Relaxed crystal structures

CaHf3N4 (Pm-3m), relaxed in r2SCAN:
{"group": "Pm-3m", "cell": {"a": 4.578}, "sites": [["Ca", "1a", 0, 0, 0], ["Hf", "3c", 0, 0.5, 0.5], ["N", "1b", 0.5, 0.5, 0.5], ["N", "3d", 0.5, 0, 0]]}
